Relaxed structures from a DFT study of the aqueous cleavage of the Ga-P bond of GaCl2(H2O)-PH2 (a cluster model of GaP) by H3PO4; 3 further explicit waters

They can include metastable forms and fragments. Learned potentials proposed many of the starting structures.

The reactants' complex (2 Cl, 1 Ga, 13 H, 8 O and 2 P atoms, singlet), relaxed in B3LYP-D4 in a continuum of water:
26
pbc="F F F"
O -0.519 0.762 -1.635
Ga -0.314 2.276 -0.405
Cl -2.478 2.606 0.142
Cl 0.27 3.879 -1.848
P 1.211 1.842 1.307
O 0.855 -2.563 0.348
P -0.595 -2.088 0.66
O -1.352 -3.409 1.113
O -0.502 -1.249 1.971
O -1.293 -1.401 -0.464
O 2.556 -0.824 -0.387
O -2.418 0.37 2.511
O 1.757 0.127 -2.869
H 0.314 0.542 -2.142
H -0.811 -0.095 -1.176
H 1.501 3.21 1.55
H 0.244 1.721 2.336
H 1.532 -1.844 0.032
H -1.592 -4.012 0.387
H -1.283 -0.617 2.169
H 2.418 -0.053 0.197
H 2.336 -0.496 -1.29
H -3.279 -0.078 2.52
H -2.49 1.044 1.804
H 2.251 0.874 -3.246
H 1.683 -0.524 -3.585

The products' complex (2 Cl, 1 Ga, 13 H, 8 O and 2 P atoms, singlet), relaxed in B3LYP-D4 in a continuum of water:
26
pbc="F F F"
O -1.056 0.79 1.557
Ga -1.271 2.375 0.51
Cl -3.402 2.881 0.559
Cl 0.057 3.898 1.35
P 0.612 -3.149 0.098
O 0.54 -0.112 -1.496
P -0.581 0.793 -2.151
O -0.752 2.036 -1.238
O -1.872 -0.113 -2.062
O -0.326 1.165 -3.562
O 2.491 1.158 -0.23
O -2.127 -1.27 0.324
O 1.376 0.225 2.113
H -1.495 -0.021 1.154
H -0.087 0.535 1.79
H 1.042 -3.384 -1.232
H 1.034 -4.402 0.611
H 1.299 0.382 -1.067
H 1.766 -2.431 0.498
H -2.033 -0.554 -1.178
H 3.4 0.932 -0.486
H 2.435 2.125 -0.3
H -2.968 -1.649 0.627
H -1.466 -2 0.344
H 1.507 -0.736 2.146
H 1.876 0.528 1.319

An intermediate (2 Cl, 1 Ga, 13 H, 8 O and 2 P atoms, singlet), relaxed in B3LYP-D4 in a continuum of water:
26
pbc="F F F"
O 3.539 -0.277 0.516
Ga -1.148 -0.639 -1.431
Cl -2.387 -2.53 -1.406
Cl 0.28 -0.857 -3.164
P -2.278 1.397 -1.326
O 1.592 -0.82 2.017
P 0.173 -0.511 1.483
O -0.182 0.994 1.645
O 0.055 -0.949 0.03
O -0.761 -1.294 2.44
O 0.744 2.619 -0.063
O -3.176 -1.612 1.656
O 2.41 1.058 -1.569
H 3.962 -1.088 0.192
H 3.181 0.178 -0.289
H -3.098 0.984 -0.241
H -3.218 1.03 -2.327
H 2.4 -0.6 1.39
H 1.362 2.108 -0.645
H 1.852 0.485 -2.132
H -3.121 -1.995 0.758
H 3.014 1.51 -2.18
H -1.74 -1.414 2.146
H -3.656 -2.269 2.185
H 0.211 1.658 0.946
H -0.012 2.836 -0.636

An intermediate (2 Cl, 1 Ga, 13 H, 8 O and 2 P atoms, singlet), relaxed in B3LYP-D4 in a continuum of water:
26
pbc="F F F"
O -2.062 -1.079 0.265
Ga -0.8 -2.289 0.893
Cl 0.384 -3.152 -0.776
Cl -1.766 -3.91 2.047
P 0.649 -1.098 2.383
O 0.514 2.564 -1.692
P -0.106 1.677 -0.674
O 0.916 0.796 0.135
O -1.128 0.697 -1.36
O -0.856 2.502 0.427
O 2.502 -0.579 -1.343
O -2.382 1.054 1.929
O 2.149 1.152 -3.416
H -2.861 -1.51 -0.078
H -1.514 -0.025 -0.753
H 0.788 -1.79 3.597
H 0.203 0.175 2.755
H 2.937 1.671 -3.635
H 1.962 -0.931 1.927
H -1.468 1.968 1.049
H 1.556 0.233 -0.437
H 2.033 -1.413 -1.514
H -3.299 1.368 1.931
H -2.386 0.222 1.392
H 2.445 -0.054 -2.184
H 1.586 1.75 -2.867

An intermediate (2 Cl, 1 Ga, 13 H, 8 O and 2 P atoms, singlet), relaxed in B3LYP-D4 in a continuum of water:
26
pbc="F F F"
O -1.032 -1.165 -2.459
Ga 0.874 2.064 -0.922
Cl 1.048 1.926 -3.112
Cl 1.781 3.902 -0.123
P -1.433 1.995 -0.292
O 1.967 -1.882 -0.298
P 1.166 -0.723 0.387
O 1.588 -0.9 1.884
O -0.319 -0.793 0.168
O 1.749 0.621 -0.131
O -2.076 -0.654 2.245
O 0.076 0.395 3.524
O 1.526 -2.006 -2.836
H -1.207 -0.294 -2.845
H -0.863 -0.989 -1.502
H -2.206 1.056 -0.986
H -2.074 3.222 -0.52
H 0.589 -1.676 -2.842
H -1.644 1.735 1.068
H -1.494 -0.781 1.456
H -2.299 -1.548 2.543
H -0.796 0.037 3.214
H 0.166 0.109 4.447
H 1.032 -0.374 2.564
H 1.845 -1.937 -1.313
H 2.037 -1.338 -3.32
